Relaxed structures from a DFT study of TaCl5 adsorbed on hydroxylated monoclinic ZrO2(-111), with 4.5 bridging OH per nm²

They can include metastable forms and reference structures, such as a clean host or a free molecule. Learned potentials proposed many of the starting structures, and made any amorphous part.

A slab (Cl5H12O78TaZr36), relaxed in r2SCAN+rVV10 with the first 45 atoms held:
132
Lattice="11.9703 0 0 -4.9808 11.1149 0 0 0 31" pbc="T T F"
H 0.136 2.003 5.001
H 6.455 5.707 5.001
H 0.808 9.414 5
H 7.439 2.711 5.131
H 1.79 6.416 5.131
H -3.862 10.115 5.135
O -0.314 2.757 5.399
O 6.005 6.461 5.4
O 0.357 10.167 5.4
O 7.946 3.331 5.665
O 2.297 7.037 5.664
O -3.355 10.739 5.665
O 10.665 0.424 6.316
O 5.014 4.129 6.315
O -0.636 7.834 6.316
O 4.149 0.677 6.63
O 8.146 0.699 6.563
Zr 9.684 2.355 6.648
O -1.501 4.382 6.631
O 2.496 4.404 6.561
Zr 4.033 6.059 6.648
O -3.155 8.109 6.562
O 4.819 8.087 6.63
Zr -1.617 9.764 6.647
Zr 3.741 2.632 7.046
Zr -1.91 6.337 7.046
Zr 4.411 10.042 7.046
Zr 6.226 0.108 7.101
Zr 0.575 3.813 7.1
Zr 6.894 7.518 7.101
O 1.75 2.014 7.175
O 8.07 5.719 7.178
O 2.42 9.424 7.178
Zr 0.501 0.4 7.405
Zr 6.821 4.106 7.405
Zr 1.17 7.811 7.405
O 5.89 2.14 7.743
O 0.24 5.845 7.743
O 6.559 9.55 7.743
O -0.659 2.231 8.026
O 5.661 5.936 8.027
O 0.011 9.641 8.027
O 8.57 3.07 8.241
O 2.919 6.775 8.241
O -2.731 10.48 8.24
O 3.807 3.029 8.986
O -1.845 6.736 8.976
O 4.462 10.415 8.99
O 6.681 0.195 9.315
O 1.036 3.909 9.317
O 7.35 7.607 9.31
O 0.241 0.316 9.546
O 6.555 4.013 9.545
O 0.91 7.725 9.542
Zr -0.096 5.743 9.845
Zr 6.234 9.443 9.841
Zr 5.56 2.03 9.852
O 4.241 0.468 10.005
O -1.408 4.163 9.985
O 4.922 7.873 10.02
Zr -0.284 2.344 10.164
Zr 6.045 6.039 10.161
Zr 0.382 9.747 10.17
Zr 8.623 3.545 10.255
Zr 2.976 7.286 10.276
Zr -2.684 10.975 10.262
O 9.743 1.713 10.419
O -1.557 9.14 10.432
O 4.104 5.453 10.462
Zr 8.414 0.145 10.591
Zr 2.782 3.87 10.572
Zr -2.876 7.569 10.573
O 8.102 5.574 10.848
O 1.781 1.89 10.876
O 2.425 9.291 10.886
O 7.3 1.975 11.115
O 1.678 5.714 11.092
O -4.001 9.408 11.107
O 4.535 2.893 11.449
O -1.174 6.538 11.421
O 5.2 10.282 11.441
O -0.22 2.857 12.179
O 6.136 6.53 12.207
O 0.447 10.297 12.201
O 8.998 3.645 12.377
O -2.321 11.086 12.388
O 3.406 7.489 12.485
O 8.11 0.009 12.705
O 2.462 3.789 12.676
O -3.203 7.459 12.674
O 0.855 7.597 12.913
Zr 1.522 1.812 13.022
Zr 7.91 5.451 12.996
Zr 2.092 9.187 13.053
O 0.257 0.199 13.211
O 6.574 3.885 13.205
Zr 7.731 2.078 13.326
Zr 2.055 5.805 13.271
Zr -3.538 9.502 13.312
Zr 4.583 3.314 13.389
Zr -1.078 6.991 13.364
Zr 5.293 10.723 13.356
O 5.801 1.536 13.82
O 9.845 1.529 13.77
Zr -1.341 3.55 13.78
O 0.176 5.223 13.756
Zr 5.092 7.195 13.796
O 6.461 8.937 13.8
O -1.493 8.952 13.764
Zr -0.709 11.001 13.785
O 4.147 5.329 13.857
O 3.31 1.801 14.098
O -2.305 5.449 14.102
O 3.945 9.251 14.371
O 0.373 2.579 14.728
O 6.865 6.246 14.663
O 0.995 9.997 14.692
O 8.623 3.135 14.997
O 2.355 7.121 14.962
O -2.669 10.586 15.004
H 0.888 3.152 15.319
H 3.77 9.265 15.327
H 1.864 0.199 15.449
H 8.172 3.856 15.45
H 7.142 6.407 15.567
H 1.173 9.758 15.616
Cl 2.365 4.49 16.287
Cl 4.76 7.074 16.57
Cl -0.094 6.907 16.75
Ta 2.245 6.862 16.773
Cl 2.337 9.181 17.345
Cl 2.589 6.255 19.013

A slab (Cl5H12O78TaZr36), relaxed in r2SCAN+rVV10 with the first 45 atoms held:
132
Lattice="11.9703 0 0 -4.9808 11.1149 0 0 0 31" pbc="T T F"
H 0.136 2.003 5.001
H 6.455 5.707 5.001
H 0.808 9.414 5
H 7.439 2.711 5.131
H 1.79 6.416 5.131
H -3.862 10.115 5.135
O -0.314 2.757 5.399
O 6.005 6.461 5.4
O 0.357 10.167 5.4
O 7.946 3.331 5.665
O 2.297 7.037 5.664
O -3.355 10.739 5.665
O 10.665 0.424 6.316
O 5.014 4.129 6.315
O -0.636 7.834 6.316
O 4.149 0.677 6.63
O 8.146 0.699 6.563
Zr 9.684 2.355 6.648
O -1.501 4.382 6.631
O 2.496 4.404 6.561
Zr 4.033 6.059 6.648
O -3.155 8.109 6.562
O 4.819 8.087 6.63
Zr -1.617 9.764 6.647
Zr 3.741 2.632 7.046
Zr -1.91 6.337 7.046
Zr 4.411 10.042 7.046
Zr 6.226 0.108 7.101
Zr 0.575 3.813 7.1
Zr 6.894 7.518 7.101
O 1.75 2.014 7.175
O 8.07 5.719 7.178
O 2.42 9.424 7.178
Zr 0.501 0.4 7.405
Zr 6.821 4.106 7.405
Zr 1.17 7.811 7.405
O 5.89 2.14 7.743
O 0.24 5.845 7.743
O 6.559 9.55 7.743
O -0.659 2.231 8.026
O 5.661 5.936 8.027
O 0.011 9.641 8.027
O 8.57 3.07 8.241
O 2.919 6.775 8.241
O -2.731 10.48 8.24
O 3.788 2.995 8.99
O -1.86 6.703 8.994
O 4.473 10.419 8.989
O 6.684 0.193 9.319
O 1.03 3.903 9.312
O 7.353 7.6 9.329
O 0.24 0.312 9.543
O 6.569 4.019 9.544
O 0.908 7.718 9.542
Zr 5.554 2.029 9.842
Zr -0.091 5.738 9.848
Zr 6.223 9.443 9.871
O -1.41 4.175 10.035
O 4.918 7.873 10.039
O 4.25 0.466 10.055
Zr -0.271 2.333 10.145
Zr 6.042 6.041 10.174
Zr 0.386 9.742 10.169
Zr 8.62 3.56 10.272
Zr 2.968 7.248 10.254
Zr -2.688 10.957 10.259
O 9.746 1.738 10.431
O 4.084 5.435 10.389
O -1.572 9.133 10.396
Zr 8.447 0.147 10.578
Zr 2.774 3.869 10.593
Zr -2.88 7.562 10.602
O 1.784 1.867 10.876
O 8.095 5.568 10.908
O 2.454 9.27 10.87
O 7.3 1.988 11.113
O 1.649 5.7 11.122
O -4.001 9.4 11.12
O 4.58 2.968 11.425
O -1.085 6.623 11.451
O 5.215 10.315 11.464
O -0.18 2.882 12.146
O 6.085 6.476 12.207
O 0.423 10.124 12.198
O 3.311 7.349 12.4
O -2.338 11.063 12.396
O 8.894 3.662 12.463
O 8.085 0.011 12.661
O 2.445 3.735 12.685
O -3.224 7.442 12.7
Zr 1.522 1.773 13.036
Zr 2.192 9.158 12.997
Zr 7.815 5.475 13.077
O 0.235 0.181 13.262
Zr 7.701 2.001 13.276
Zr -3.586 9.476 13.345
Zr 4.579 3.228 13.385
Zr 2.149 5.779 13.357
Zr -1.056 6.961 13.397
O 5.707 1.392 13.541
O 0.961 7.582 13.456
Zr 5.223 10.716 13.457
O 6.629 3.803 13.613
O 9.762 1.649 13.731
Zr -1.257 3.59 13.692
Zr -0.735 10.951 13.747
O 0.197 5.177 13.771
O 4.194 5.203 13.759
Zr 4.973 7.267 13.796
O -1.48 8.91 13.804
O 6.461 8.893 13.772
O 3.293 1.764 14.137
O -2.32 5.44 14.092
O 3.96 9.166 14.096
O 0.355 2.556 14.717
O 6.689 6.33 14.773
O 1.095 10.14 14.789
O -2.664 10.54 15.021
O 3.128 6.818 15.063
H 7.015 0.214 15.201
O 7.685 0.976 15.337
H 0.02 1.882 15.326
H 6.517 5.642 15.425
H 1.891 0.147 15.495
H 2.733 7.579 15.501
H 0.989 9.538 15.534
Cl 10.561 0.07 16.218
Cl 9.379 3.297 16.226
Ta 8.501 1.178 17.101
Cl 2.718 10.194 17.662
Cl 6.665 2.306 17.916
Cl 9.716 1.479 19.049

A slab (H12O78Zr36), relaxed in r2SCAN+rVV10 with the first 45 atoms held:
126
Lattice="11.9703 0 0 -4.9808 11.1149 0 0 0 27" pbc="T T F"
H 0.136 2.003 5.001
H 6.455 5.707 5.001
H 0.808 9.414 5
H 7.439 2.711 5.131
H 1.79 6.416 5.131
H -3.862 10.115 5.135
O -0.314 2.757 5.399
O 6.005 6.461 5.4
O 0.357 10.167 5.4
O 7.946 3.331 5.665
O 2.297 7.037 5.664
O -3.355 10.739 5.665
O 10.665 0.424 6.316
O 5.014 4.129 6.315
O -0.636 7.834 6.316
O 4.149 0.677 6.63
O 8.146 0.699 6.563
Zr 9.684 2.355 6.648
O -1.501 4.382 6.631
O 2.496 4.404 6.561
Zr 4.033 6.059 6.648
O -3.155 8.109 6.562
O 4.819 8.087 6.63
Zr -1.617 9.764 6.647
Zr 3.741 2.632 7.046
Zr -1.91 6.337 7.046
Zr 4.411 10.042 7.046
Zr 6.226 0.108 7.101
Zr 0.575 3.813 7.1
Zr 6.894 7.518 7.101
O 1.75 2.014 7.175
O 8.07 5.719 7.178
O 2.42 9.424 7.178
Zr 0.501 0.4 7.405
Zr 6.821 4.106 7.405
Zr 1.17 7.811 7.405
O 5.89 2.14 7.743
O 0.24 5.845 7.743
O 6.559 9.55 7.743
O -0.659 2.231 8.026
O 5.661 5.936 8.027
O 0.011 9.641 8.027
O 8.57 3.07 8.241
O 2.919 6.775 8.241
O -2.731 10.48 8.24
O 3.798 3.013 8.993
O -1.847 6.739 8.976
O 4.464 10.432 8.992
O 6.682 0.2 9.321
O 1.034 3.904 9.32
O 7.363 7.608 9.311
O 0.248 0.325 9.547
O 6.561 4.011 9.548
O 0.901 7.729 9.54
Zr 5.56 2.03 9.85
Zr -0.085 5.738 9.84
Zr 6.232 9.444 9.837
O 4.248 0.462 10.026
O -1.414 4.162 9.98
O 4.932 7.877 9.962
Zr -0.289 2.347 10.168
Zr 6.033 6.044 10.157
Zr 2.968 7.296 10.248
Zr 0.392 9.746 10.193
Zr 8.622 3.546 10.262
Zr -2.679 10.973 10.265
O 9.744 1.719 10.444
O 4.097 5.446 10.422
O -1.554 9.133 10.455
Zr 8.409 0.135 10.607
Zr 2.781 3.888 10.588
Zr -2.884 7.566 10.566
O 1.78 1.891 10.895
O 8.081 5.579 10.879
O 2.428 9.302 10.885
O 7.299 1.973 11.136
O 1.672 5.718 11.084
O -3.997 9.418 11.108
O -1.195 6.504 11.413
O 5.21 10.277 11.445
O 4.549 2.903 11.453
O -0.211 2.906 12.192
O 6.068 6.488 12.205
O 0.473 10.281 12.229
O 3.486 7.494 12.304
O 8.974 3.657 12.396
O -2.29 11.087 12.404
O 2.479 3.807 12.7
O -3.217 7.471 12.685
O 3.144 11.11 12.732
O 0.842 7.612 12.856
Zr 1.55 1.842 13.02
Zr 7.837 5.478 13.013
Zr 2.165 9.113 13.101
O 0.286 0.231 13.223
Zr 7.755 2.064 13.336
O 6.584 3.879 13.304
Zr 2.066 5.902 13.325
Zr -1.087 6.983 13.328
Zr -3.529 9.512 13.314
Zr 4.592 3.288 13.394
Zr 5.334 10.736 13.356
O 5.821 1.489 13.833
O 9.869 1.55 13.766
Zr -1.361 3.567 13.779
Zr 4.935 7.179 13.779
O -1.469 8.921 13.822
O 6.502 8.943 13.815
Zr -0.668 10.975 13.779
O 0.193 5.303 13.917
O 4.167 5.26 13.944
O 3.321 1.798 14.13
O -2.338 5.466 14.099
O 4.061 9.343 14.41
O 2.76 7.298 14.617
O 0.393 2.617 14.753
O 6.729 6.293 14.762
O 1.029 9.924 14.784
O 8.657 3.124 15.029
O -2.667 10.564 15.029
H 7.244 6.958 15.231
H 0.896 3.238 15.289
H 3.655 9.104 15.253
H 1.863 0.206 15.419
H 8.19 3.866 15.429
H 0.844 9.239 15.435
